Tl2CdSiS4 (I-42m)

Tl2CdSiS4 was derived from Tl2CdGeS4 (I-42m; itself a constructed crystal) by replacing Ge by Si.

VASP relaxed the cell in r2SCAN, with PBE PAW potentials (Si, S, Cd, Tl_d), a 500 eV cutoff, Gaussian smearing of 0.02 eV. That geometry also served for the hybrid HSE06 (VASP). A copy was also relaxed with PBEsol (VASP).

Computing times, on virtual CPUs of a shared Intel Xeon server
Method | k-points | One run
r2SCAN (VASP) | 5×5×5 | not given
PBEsol (VASP) | 5×5×5 | not given
GLLB-SC (GPAW) | 5×5×5 | 76 s on 2 CPUs
HSE06 (VASP) | 3×3×3 | not given
One run is the wall time to compute the 8-atom cell from scratch, at fixed geometry with those k-points, plus any analysis of its bands, orbitals and charges, which differs between methods. Semilocal runs correct the energies, forces and stresses of HSE06 (VASP) for a coarse k-mesh, and a single run's time leaves them out.

Spin-orbit coupling is left out of the properties listed below, though the crystal holds Tl. The formation energy's elemental references include the S8 molecule. The HSE06 k-mesh is coarse, which can put its gap about 0.05 eV off.

{"space_group": "I-42m (No. 121)", "abc_angstrom": [7.818, 7.818, 6.494], "angles": [90, 90, 90], "sites": [["S", "8i", 0.3458, 0.3458, 0.2013], ["Si", "2b", 0, 0, 0.5], ["Cd", "2a", 0, 0, 0], ["Tl", "4c", 0, 0.5, 0]]}

Si has 4 S at 2.15 Å.

Property | r2SCAN | HSE06 | PBEsol
Band gap (eV) | 1.41 | 1.70 | 0.89
Formation energy (eV/atom) | −0.706 | n/a | −0.571
Volume per atom (Å³) | 24.81 | n/a | 23.62
Bulk modulus (GPa) | 33 | n/a | 35
Harmonic-mean electron mass (m_e) | 0.392 | 0.367 | 0.375
Harmonic-mean hole mass (m_e) | 0.81 | 0.73 | 0.70

In r2SCAN the gap is nearly direct; the valence edge is mainly S p and Tl s; the conduction edge is mainly Tl p. GLLB-SC in the program GPAW disagrees on the band gap, giving 2.32 eV.

At 0 K, PBEsol finds a vibration that is very soft or unstable.